Relaxed crystal structures

HfTaO3N (P21), relaxed in HSE06:
{"group": "P2_1", "cell": {"a": 5.045, "b": 5.085, "c": 5.269, "beta": 99.2}, "sites": [["Ta", "2a", 0.2879, 0.045, 0.9629], ["Hf", "2a", 0.7186, 0.9535, 0.5367], ["N", "2a", 0.4491, 0.7578, 0.2095], ["O", "2a", 0.5524, 0.2451, 0.2702], ["O", "2a", 0.0586, 0.2969, 0.1018], ["O", "2a", 0.9249, 0.6491, 0.394]]}

HfNbO3N (P21), relaxed in HSE06:
{"group": "P2_1", "cell": {"a": 5.052, "b": 5.075, "c": 5.276, "beta": 99.18}, "sites": [["Nb", "2a", 0.2897, 0.048, 0.966], ["Hf", "2a", 0.7208, 0.9525, 0.5358], ["N", "2a", 0.4501, 0.7579, 0.2048], ["O", "2a", 0.5529, 0.2466, 0.2757], ["O", "2a", 0.0594, 0.2924, 0.105], ["O", "2a", 0.927, 0.6548, 0.3897]]}

Hf2TiNb3O9N3 (P21), relaxed in HSE06:
{"group": "P2_1", "cell": {"a": 5.003, "b": 5.041, "c": 15.68, "beta": 99.7}, "sites": [["Nb", "2a", 0.3067, 0.0505, 0.3275], ["Nb", "2a", 0.2678, 0.048, 0.6496], ["Nb", "2a", 0.2886, 0.0505, 0.9886], ["Hf", "2a", 0.7294, 0.9567, 0.1815], ["Ti", "2a", 0.7212, 0.9291, 0.5085], ["Hf", "2a", 0.7122, 0.9569, 0.8424], ["N", "2a", 0.4518, 0.7611, 0.0693], ["N", "2a", 0.4734, 0.7575, 0.4077], ["N", "2a", 0.4336, 0.7587, 0.7301], ["O", "2a", 0.5591, 0.2502, 0.0934], ["O", "2a", 0.5562, 0.2385, 0.4324], ["O", "2a", 0.5424, 0.2492, 0.7544], ["O", "2a", 0.0594, 0.2949, 0.0363], ["O", "2a", 0.0769, 0.3045, 0.3743], ["O", "2a", 0.043, 0.2975, 0.6972], ["O", "2a", 0.9344, 0.6608, 0.1315], ["O", "2a", 0.9472, 0.6576, 0.4696], ["O", "2a", 0.9174, 0.6622, 0.7922]]}

Hf2TiNb3O9N3 (P21), relaxed in HSE06:
{"group": "P2_1", "cell": {"a": 4.872, "b": 4.981, "c": 15.539, "beta": 90.71}, "sites": [["Nb", "2a", 0.283, 0.2486, 0.0093], ["Nb", "2a", 0.2757, 0.25, 0.3476], ["Nb", "2a", 0.2815, 0.2486, 0.6702], ["Hf", "2a", 0.7314, 0.2633, 0.1803], ["Ti", "2a", 0.7303, 0.2511, 0.5078], ["Hf", "2a", 0.735, 0.2642, 0.8418], ["N", "2a", 0.5418, 0.0056, 0.0706], ["N", "2a", 0.5307, 0.0054, 0.4093], ["N", "2a", 0.5395, 0.0047, 0.7315], ["O", "2a", 0.4685, 0.006, 0.2472], ["O", "2a", 0.4695, 0.0046, 0.5692], ["O", "2a", 0.4731, 0.0075, 0.9083], ["O", "2a", 0.0852, 0.1424, 0.1253], ["O", "2a", 0.0548, 0.1346, 0.4598], ["O", "2a", 0.0868, 0.1419, 0.7867], ["O", "2a", 0.9511, 0.1091, 0.2935], ["O", "2a", 0.9462, 0.1138, 0.6196], ["O", "2a", 0.9572, 0.1086, 0.956]]}

Hf2TiNb3O9N3 (P21), relaxed in HSE06:
{"group": "P2_1", "cell": {"a": 14.976, "b": 5.038, "c": 5.228, "beta": 99.48}, "sites": [["Nb", "2a", 0.0985, 0.048, 0.9666], ["Nb", "2a", 0.4312, 0.0534, 0.9709], ["Nb", "2a", 0.7583, 0.047, 0.96], ["Hf", "2a", 0.2449, 0.9508, 0.5365], ["Ti", "2a", 0.5704, 0.9422, 0.5259], ["Hf", "2a", 0.9054, 0.9535, 0.5345], ["N", "2a", 0.1542, 0.7559, 0.2103], ["N", "2a", 0.4844, 0.7627, 0.2096], ["N", "2a", 0.8136, 0.7587, 0.2032], ["O", "2a", 0.1866, 0.2461, 0.2767], ["O", "2a", 0.5172, 0.2452, 0.2913], ["O", "2a", 0.8485, 0.2485, 0.2732], ["O", "2a", 0.0196, 0.2911, 0.1043], ["O", "2a", 0.3565, 0.3012, 0.1162], ["O", "2a", 0.6829, 0.3035, 0.1006], ["O", "2a", 0.3185, 0.6522, 0.3998], ["O", "2a", 0.64, 0.6758, 0.3926], ["O", "2a", 0.9753, 0.6553, 0.3892]]}

Hf2TiNb3O9N3 (P21), relaxed in HSE06:
{"group": "P2_1", "cell": {"a": 14.362, "b": 5.069, "c": 5.642, "beta": 89.67}, "sites": [["Hf", "2a", 0.7464, 0.25, 0.9497], ["Hf", "2a", 0.7463, 0.7573, 0.5621], ["Nb", "2a", 0.923, 0.7608, 0.0624], ["Nb", "2a", 0.9217, 0.2637, 0.4431], ["Nb", "2a", 0.5735, 0.731, 0.0765], ["Ti", "2a", 0.5823, 0.2382, 0.4292], ["O", "2a", 0.839, 0.4519, 0.1487], ["O", "2a", 0.8395, -0.047, 0.3588], ["O", "2a", 0.6571, 1.0451, 0.1665], ["O", "2a", 0.6556, 0.5407, 0.3674], ["O", "2a", 0.1762, 0.4186, 0.1361], ["O", "2a", 0.1762, 0.9197, 0.3553], ["O", "2a", 0.3291, 0.0881, 0.1292], ["O", "2a", 0.3313, 0.5882, 0.3524], ["N", "2a", 0.5091, 0.3962, 0.1346], ["O", "2a", 0.5085, 0.8961, 0.378], ["N", "2a", 0.9918, 0.089, 0.1402], ["N", "2a", 0.9918, 0.5893, 0.3605]]}

Hf3Ti2Nb5O15N5 (P21), relaxed in HSE06:
{"group": "P2_1", "cell": {"a": 24.9, "b": 5.029, "c": 5.218, "beta": 99.54}, "sites": [["Nb", "2a", 0.0593, 0.048, 0.9668], ["Nb", "2a", 0.2597, 0.0531, 0.972], ["Nb", "2a", 0.4568, 0.0479, 0.9616], ["Nb", "2a", 0.6574, 0.0531, 0.969], ["Nb", "2a", 0.8544, 0.047, 0.9592], ["Hf", "2a", 0.1475, 0.9513, 0.5374], ["Ti", "2a", 0.3434, 0.9427, 0.5283], ["Hf", "2a", 0.5454, 0.9513, 0.5335], ["Ti", "2a", 0.7413, 0.9427, 0.5252], ["Hf", "2a", 0.9431, 0.9539, 0.5344], ["N", "2a", 0.0929, 0.756, 0.2112], ["N", "2a", 0.2916, 0.7621, 0.2121], ["N", "2a", 0.4908, 0.7574, 0.2075], ["N", "2a", 0.6894, 0.7621, 0.209], ["N", "2a", 0.8877, 0.7587, 0.2031], ["O", "2a", 0.1124, 0.2464, 0.277], ["O", "2a", 0.3116, 0.2453, 0.2922], ["O", "2a", 0.5104, 0.2477, 0.2748], ["O", "2a", 0.7093, 0.2453, 0.289], ["O", "2a", 0.9087, 0.2487, 0.2724], ["O", "2a", 0.0118, 0.2911, 0.1041], ["O", "2a", 0.2147, 0.3012, 0.1171], ["O", "2a", 0.4111, 0.3036, 0.1026], ["O", "2a", 0.6124, 0.3008, 0.1137], ["O", "2a", 0.809, 0.3036, 0.0994], ["O", "2a", 0.1918, 0.6524, 0.4008], ["O", "2a", 0.3854, 0.6769, 0.3945], ["O", "2a", 0.5897, 0.6532, 0.3968], ["O", "2a", 0.7831, 0.676, 0.3916], ["O", "2a", 0.9851, 0.6553, 0.3894]]}

Hf2TiNb3O9N3 (P21), relaxed in HSEsol:
{"group": "P2_1", "cell": {"a": 14.858, "b": 5.01, "c": 5.185, "beta": 99.47}, "sites": [["Nb", "2a", 0.0984, 0.048, 0.9659], ["Nb", "2a", 0.4316, 0.0526, 0.9693], ["Nb", "2a", 0.7583, 0.0473, 0.9604], ["Hf", "2a", 0.2447, 0.9526, 0.5364], ["Ti", "2a", 0.5698, 0.9449, 0.5285], ["Hf", "2a", 0.905, 0.9548, 0.535], ["N", "2a", 0.1536, 0.7568, 0.2122], ["N", "2a", 0.4831, 0.7621, 0.2145], ["N", "2a", 0.813, 0.7592, 0.2063], ["O", "2a", 0.1869, 0.2469, 0.2737], ["O", "2a", 0.5181, 0.2457, 0.2867], ["O", "2a", 0.8486, 0.2489, 0.271], ["O", "2a", 0.0194, 0.2954, 0.102], ["O", "2a", 0.3569, 0.3049, 0.1133], ["O", "2a", 0.6828, 0.3071, 0.0993], ["O", "2a", 0.3182, 0.6513, 0.4013], ["O", "2a", 0.6394, 0.6751, 0.3957], ["O", "2a", 0.9748, 0.6537, 0.3923]]}
